Relaxed structures from a DFT study of the asymmetric 61.9° grain boundary (1 -5 5)/(-7 -1 1) (Σ17) in fcc Cu

They can include metastable forms and reference structures, such as a clean host or a free molecule. Learned potentials proposed many of the starting structures, and made any amorphous part.

A form of the boundary (Cu180), relaxed in r2SCAN:
180
Lattice="7.5851 0 0.003 1.2642 9.0281 0.0015 2.5271 1.4739 30.3368" pbc="T T T"
Cu 0 0 0
Cu 2.528 0 -0.001
Cu 2.529 3.547 0.502
Cu 5.057 3.547 0.502
Cu 7.585 3.547 0.502
Cu 2.528 7.073 1.001
Cu 5.056 7.073 1.001
Cu 7.585 7.073 1.001
Cu 1.264 1.589 1.496
Cu 3.792 1.589 1.496
Cu 6.321 1.589 1.496
Cu 1.264 5.15 2.017
Cu 3.793 5.15 2.017
Cu 6.321 5.15 2.017
Cu 3.792 8.645 2.499
Cu 6.32 8.645 2.499
Cu 8.849 8.645 2.499
Cu 2.529 3.202 2.988
Cu 5.057 3.202 2.988
Cu 7.585 3.202 2.988
Cu 2.528 6.737 3.544
Cu 5.057 6.737 3.545
Cu 7.585 6.737 3.544
Cu 1.264 1.192 3.96
Cu 3.792 1.192 3.96
Cu 6.32 1.192 3.96
Cu 1.264 4.844 4.529
Cu 3.793 4.844 4.529
Cu 6.321 4.844 4.529
Cu 3.792 8.271 5.054
Cu 6.321 8.271 5.054
Cu 8.849 8.271 5.054
Cu 2.527 2.802 5.398
Cu 5.056 2.802 5.398
Cu 7.584 2.803 5.398
Cu 2.529 6.388 6.273
Cu 5.057 6.388 6.272
Cu 7.586 6.388 6.272
Cu 1.263 0.95 6.435
Cu 3.792 0.95 6.435
Cu 6.32 0.95 6.435
Cu 1.263 4.27 6.883
Cu 3.791 4.27 6.883
Cu 6.319 4.27 6.883
Cu 3.792 8.239 7.563
Cu 6.32 8.239 7.562
Cu 8.849 8.238 7.562
Cu 2.527 2.336 8.056
Cu 5.055 2.335 8.056
Cu 7.584 2.336 8.056
Cu 2.528 4.711 8.862
Cu 5.057 4.711 8.862
Cu 7.585 4.712 8.862
Cu 2.529 7.05 9.237
Cu 5.058 7.049 9.236
Cu 7.586 7.05 9.238
Cu 3.792 0.55 9.423
Cu 1.263 0.55 9.422
Cu 6.32 0.55 9.423
Cu 1.265 3.003 10.153
Cu 3.793 3.002 10.153
Cu 6.322 3.003 10.153
Cu 3.794 5.533 10.798
Cu 6.323 5.533 10.798
Cu 8.851 5.533 10.798
Cu 3.794 8.033 11.139
Cu 6.322 8.033 11.139
Cu 8.851 8.033 11.139
Cu 2.53 1.408 11.577
Cu 5.059 1.408 11.577
Cu 7.587 1.408 11.577
Cu 2.531 3.891 12.175
Cu 5.06 3.891 12.174
Cu 7.588 3.891 12.175
Cu 2.531 6.439 12.722
Cu 5.059 6.439 12.722
Cu 7.588 6.439 12.722
Cu 2.531 8.887 13.155
Cu 5.06 8.887 13.155
Cu 7.588 8.887 13.155
Cu 3.797 2.3 13.625
Cu 6.325 2.3 13.625
Cu 8.854 2.3 13.625
Cu 3.797 4.808 14.164
Cu 6.325 4.808 14.164
Cu 8.853 4.808 14.164
Cu 3.797 7.309 14.709
Cu 6.326 7.309 14.708
Cu 8.854 7.309 14.708
Cu 2.534 0.739 15.166
Cu 5.062 0.739 15.168
Cu 7.59 0.739 15.168
Cu 2.534 3.196 15.627
Cu 5.063 3.196 15.627
Cu 7.591 3.196 15.627
Cu 2.535 5.697 16.172
Cu 5.063 5.697 16.172
Cu 7.592 5.697 16.172
Cu 2.535 8.206 16.711
Cu 5.063 8.205 16.711
Cu 7.591 8.205 16.711
Cu 3.8 1.618 17.181
Cu 6.329 1.618 17.181
Cu 8.857 1.618 17.18
Cu 3.801 4.067 17.614
Cu 6.329 4.067 17.614
Cu 8.857 4.067 17.614
Cu 3.8 6.614 18.161
Cu 6.328 6.614 18.161
Cu 8.857 6.614 18.161
Cu 3.801 9.097 18.759
Cu 6.33 9.098 18.759
Cu 8.858 9.098 18.759
Cu 2.537 2.473 19.196
Cu 5.066 2.473 19.197
Cu 7.594 2.473 19.197
Cu 2.537 4.972 19.538
Cu 5.065 4.972 19.538
Cu 7.594 4.972 19.538
Cu 5.066 7.503 20.183
Cu 7.595 7.503 20.183
Cu 10.123 7.503 20.183
Cu 5.068 9.955 20.913
Cu 7.596 9.956 20.913
Cu 10.125 9.955 20.913
Cu 3.802 3.455 21.098
Cu 6.33 3.456 21.099
Cu 8.859 3.456 21.099
Cu 3.803 5.793 21.474
Cu 6.332 5.795 21.473
Cu 8.86 5.794 21.474
Cu 3.804 8.169 22.28
Cu 6.333 8.17 22.28
Cu 8.861 8.17 22.28
Cu 2.539 2.267 22.773
Cu 5.068 2.267 22.773
Cu 7.596 2.267 22.773
Cu 5.069 6.235 23.453
Cu 7.597 6.235 23.453
Cu 10.125 6.236 23.453
Cu 5.068 9.555 23.901
Cu 7.597 9.555 23.901
Cu 10.125 9.555 23.901
Cu 3.803 4.118 24.063
Cu 6.331 4.118 24.064
Cu 8.859 4.118 24.063
Cu 3.804 7.703 24.938
Cu 6.333 7.703 24.938
Cu 8.861 7.703 24.938
Cu 2.539 2.234 25.281
Cu 5.067 2.234 25.281
Cu 7.596 2.234 25.281
Cu 5.067 5.662 25.806
Cu 7.596 5.662 25.806
Cu 10.124 5.662 25.806
Cu 5.068 9.314 26.376
Cu 7.596 9.314 26.376
Cu 10.125 9.314 26.376
Cu 3.803 3.769 26.791
Cu 6.332 3.769 26.791
Cu 8.86 3.769 26.791
Cu 3.803 7.303 27.348
Cu 6.331 7.303 27.348
Cu 8.86 7.303 27.348
Cu 2.54 1.86 27.837
Cu 5.068 1.86 27.837
Cu 7.596 1.86 27.837
Cu 5.067 5.355 28.319
Cu 7.595 5.355 28.319
Cu 10.124 5.355 28.319
Cu 5.067 8.917 28.839
Cu 7.596 8.917 28.839
Cu 10.124 8.917 28.839
Cu 3.803 3.432 29.335
Cu 6.332 3.432 29.335
Cu 8.86 3.432 29.335
Cu 3.803 6.959 29.834
Cu 6.331 6.959 29.834
Cu 8.86 6.959 29.834
Cu 7.596 1.477 30.336

A form of the boundary (Cu178), relaxed in r2SCAN:
178
Lattice="7.5851 0 0.0053 1.2642 9.0281 -0.0043 2.5333 1.4939 30.1132" pbc="T T T"
Cu 0 0 0
Cu 2.527 0 0
Cu 6.343 9.011 -0.001
Cu 2.528 3.544 0.501
Cu 5.057 3.545 0.503
Cu 7.587 3.544 0.504
Cu 2.53 7.074 1.002
Cu 5.057 7.075 0.998
Cu 7.586 7.076 1.004
Cu 1.265 1.59 1.498
Cu 3.793 1.59 1.499
Cu 6.323 1.59 1.498
Cu 1.266 5.146 2.012
Cu 3.793 5.142 2.012
Cu 6.324 5.141 2.012
Cu 3.793 8.656 2.5
Cu 6.323 8.655 2.498
Cu 8.853 8.653 2.504
Cu 2.53 3.195 2.995
Cu 5.06 3.193 2.996
Cu 7.587 3.195 2.999
Cu 2.534 6.732 3.543
Cu 5.06 6.731 3.518
Cu 7.585 6.73 3.541
Cu 1.266 1.213 3.98
Cu 3.797 1.208 3.975
Cu 6.325 1.204 3.977
Cu 1.267 4.824 4.511
Cu 3.793 4.816 4.517
Cu 6.329 4.813 4.52
Cu 3.794 8.299 5.027
Cu 6.329 8.296 5.028
Cu 8.853 8.281 5.037
Cu 2.549 2.808 5.438
Cu 5.061 2.806 5.44
Cu 7.573 2.8 5.445
Cu 5.06 6.401 6.073
Cu 2.537 6.386 6.22
Cu 7.589 6.381 6.218
Cu 1.281 0.912 6.463
Cu 3.802 0.915 6.471
Cu 6.308 0.91 6.471
Cu 1.271 4.302 6.867
Cu 3.849 4.351 6.932
Cu 6.273 4.353 6.936
Cu 8.854 8.182 7.526
Cu 3.841 8.128 7.554
Cu 6.282 8.116 7.553
Cu 2.542 2.373 8.006
Cu 5.061 2.402 8.013
Cu 7.582 2.373 8.002
Cu 5.059 6.059 8.551
Cu 2.552 4.715 8.833
Cu 7.579 4.722 8.83
Cu 2.557 7.021 9.182
Cu 7.571 7.029 9.19
Cu 1.276 0.542 9.307
Cu 3.801 0.552 9.303
Cu 6.316 0.559 9.307
Cu 1.27 3.009 10.076
Cu 3.827 3.045 10.061
Cu 6.303 3.049 10.058
Cu 3.846 5.526 10.683
Cu 6.285 5.531 10.682
Cu 8.859 5.54 10.732
Cu 3.837 8.015 10.981
Cu 6.295 8.023 10.986
Cu 8.859 8.051 11.028
Cu 2.543 1.395 11.448
Cu 5.064 1.405 11.452
Cu 7.588 1.421 11.463
Cu 2.547 3.891 12.069
Cu 5.067 3.891 12.086
Cu 7.586 3.901 12.072
Cu 5.067 6.442 12.616
Cu 2.551 6.45 12.607
Cu 7.583 6.452 12.606
Cu 2.544 8.892 13.031
Cu 5.067 8.881 13.03
Cu 7.59 8.889 13.033
Cu 3.801 2.29 13.513
Cu 6.332 2.296 13.514
Cu 8.864 2.302 13.505
Cu 8.864 4.814 14.045
Cu 3.8 4.807 14.059
Cu 6.334 4.811 14.059
Cu 3.802 7.312 14.601
Cu 6.334 7.313 14.6
Cu 8.864 7.313 14.591
Cu 3.803 9.766 15.054
Cu 6.334 9.766 15.052
Cu 8.864 9.767 15.054
Cu 2.54 3.191 15.521
Cu 5.07 3.191 15.512
Cu 7.601 3.193 15.511
Cu 2.54 5.691 16.067
Cu 5.069 5.694 16.053
Cu 7.603 5.697 16.053
Cu 2.54 8.203 16.607
Cu 5.071 8.208 16.598
Cu 7.603 8.215 16.599
Cu 3.813 1.615 17.08
Cu 6.337 1.624 17.082
Cu 8.859 1.613 17.082
Cu 3.82 4.053 17.506
Cu 6.336 4.063 17.496
Cu 8.852 4.055 17.506
Cu 3.817 6.604 18.04
Cu 6.337 6.614 18.026
Cu 8.856 6.613 18.044
Cu 3.816 9.084 18.649
Cu 6.339 9.1 18.66
Cu 8.861 9.11 18.664
Cu 2.545 2.454 19.084
Cu 5.108 2.482 19.126
Cu 7.566 2.49 19.131
Cu 2.545 4.965 19.38
Cu 5.118 4.974 19.43
Cu 7.558 4.978 19.429
Cu 10.133 7.496 20.037
Cu 5.101 7.456 20.055
Cu 7.576 7.46 20.051
Cu 5.087 9.946 20.805
Cu 7.603 9.953 20.809
Cu 10.127 9.962 20.805
Cu 3.832 3.476 20.922
Cu 8.846 3.484 20.93
Cu 3.824 5.783 21.282
Cu 8.852 5.79 21.28
Cu 6.345 4.446 21.562
Cu 3.821 8.132 22.11
Cu 6.343 8.102 22.099
Cu 8.861 8.131 22.107
Cu 2.55 2.323 22.586
Cu 5.122 2.389 22.56
Cu 7.563 2.377 22.559
Cu 5.131 6.152 23.176
Cu 7.554 6.153 23.18
Cu 10.133 6.202 23.245
Cu 5.095 9.595 23.642
Cu 7.602 9.59 23.641
Cu 10.122 9.592 23.649
Cu 3.815 4.124 23.894
Cu 8.867 4.119 23.892
Cu 6.343 4.104 24.039
Cu 3.83 7.704 24.667
Cu 6.343 7.699 24.672
Cu 8.855 7.697 24.675
Cu 2.551 2.224 25.075
Cu 5.075 2.209 25.085
Cu 7.61 2.206 25.085
Cu 5.074 5.691 25.592
Cu 7.611 5.689 25.596
Cu 10.136 5.68 25.601
Cu 5.079 9.301 26.135
Cu 7.606 9.296 26.138
Cu 10.138 9.292 26.132
Cu 3.818 3.774 26.572
Cu 6.343 3.774 26.594
Cu 8.87 3.773 26.57
Cu 3.816 7.31 27.113
Cu 6.343 7.312 27.116
Cu 8.873 7.31 27.117
Cu 5.08 1.85 27.614
Cu 7.611 1.849 27.612
Cu 2.551 1.852 27.608
Cu 5.079 5.364 28.101
Cu 7.611 5.363 28.1
Cu 10.137 5.359 28.1
Cu 5.08 8.915 28.614
Cu 7.61 8.915 28.614
Cu 10.139 8.915 28.614
Cu 3.817 3.428 29.108
Cu 6.347 3.43 29.114
Cu 8.874 3.431 29.11
Cu 3.816 6.961 29.609
Cu 6.346 6.96 29.609
Cu 8.876 6.961 29.612
